Relaxed structures from a DFT study of rutile TiO2 with 1 Al for Ti and 1 interstitial H in 8 formula units; lowest arrangement found, (101) film clamped to the lattice of SnO2

They can include metastable forms, forms that only their symmetry keeps from distorting, and reference structures, such as a clean host or a free molecule. Many lattices were held, and may come from another functional. Learned potentials proposed many of the starting structures, and made any amorphous part.

A crystal, started in the rutile structure (1 Al, 1 H, 16 O and 7 Ti atoms), relaxed in PBEsol while clamped as a (101) film:
25
Lattice="4.8698 4.7643 -0.2953 4.8 -4.6477 -0.3098 -4.842 -0.115 -5.5111" pbc="T T T"
O 3.189 -1.307 -5.978
O -1.502 -1.475 -5.713
O 3.959 0.976 -4.643
Ti 2.533 2.196 -4.593
Al 2.422 -2.352 -4.522
O 0.884 -0.926 -4.394
O 0.929 3.763 -4.422
O -0.927 0.916 -4.34
Ti 4.761 -0.207 -3.281
O 3.344 -1.408 -3.171
O 1.541 -3.226 -3.087
O 1.574 1.481 -3.066
O 3.374 3.321 -3.104
Ti -0.168 -0.089 -2.954
O 5.694 -0.84 -1.786
O 3.928 -3.729 -1.731
Ti 2.323 -2.418 -1.711
O 3.904 0.998 -1.724
Ti 2.539 2.233 -1.715
O 0.958 -0.879 -1.499
H 7.466 -0.382 -0.529
O 6.451 1.492 -0.476
Ti 4.706 -0.103 -0.298
Ti 0.309 0.172 -0.08
O 1.593 1.499 -0.104

A crystal, started in the rutile structure (1 Al, 1 H, 16 O and 7 Ti atoms), relaxed in r2SCAN+rVV10 while clamped as a (101) film:
25
Lattice="4.8347 4.7377 -0.276 4.7692 -4.6363 -0.2875 -4.7914 -0.0946 -5.5542" pbc="T T T"
O 3.203 -1.298 -5.977
O -1.476 -1.452 -5.744
O 3.941 0.977 -4.647
Ti 2.515 2.216 -4.607
Al 2.413 -2.339 -4.526
O 0.904 -0.924 -4.418
O -0.906 0.928 -4.364
O 0.945 3.749 -4.437
Ti 4.741 -0.188 -3.265
O 3.325 -1.401 -3.173
O 1.532 -3.221 -3.094
O 1.553 1.461 -3.065
O 3.358 3.308 -3.103
Ti -0.129 -0.069 -2.968
O 5.675 -0.854 -1.777
O 3.903 -3.714 -1.72
Ti 2.315 -2.415 -1.712
O 3.883 0.992 -1.716
Ti 2.502 2.239 -1.715
O 0.954 -0.88 -1.504
H 7.437 -0.405 -0.477
O 6.386 1.472 -0.445
Ti 4.686 -0.085 -0.278
Ti 0.295 0.162 -0.069
O 1.578 1.488 -0.09

A crystal, started in the rutile structure (1 Al, 1 H, 16 O and 7 Ti atoms), relaxed in LDA while clamped as a (101) film:
25
Lattice="4.8119 4.6903 -0.297 4.7552 -4.6026 -0.3078 -4.744 -0.0831 -5.4752" pbc="T T T"
O 3.206 -1.257 -5.936
O -1.444 -1.435 -5.673
O 3.95 0.969 -4.613
Ti 2.533 2.2 -4.567
Al 2.424 -2.314 -4.493
O 0.921 -0.917 -4.362
O 0.954 3.702 -4.391
O -0.877 0.928 -4.321
Ti 4.753 -0.182 -3.266
O 1.534 -3.215 -3.071
O 3.33 -1.391 -3.14
O 3.353 3.278 -3.085
Ti -0.084 -0.065 -2.954
O 1.552 1.44 -3.044
O 5.66 -0.859 -1.773
O 3.898 -3.686 -1.722
Ti 2.338 -2.41 -1.704
O 3.876 0.984 -1.716
Ti 2.497 2.23 -1.707
O 0.958 -0.885 -1.486
H 7.38 -0.36 -0.513
O 6.372 1.421 -0.476
Ti 4.665 -0.08 -0.316
Ti 0.287 0.146 -0.082
O 1.571 1.467 -0.108
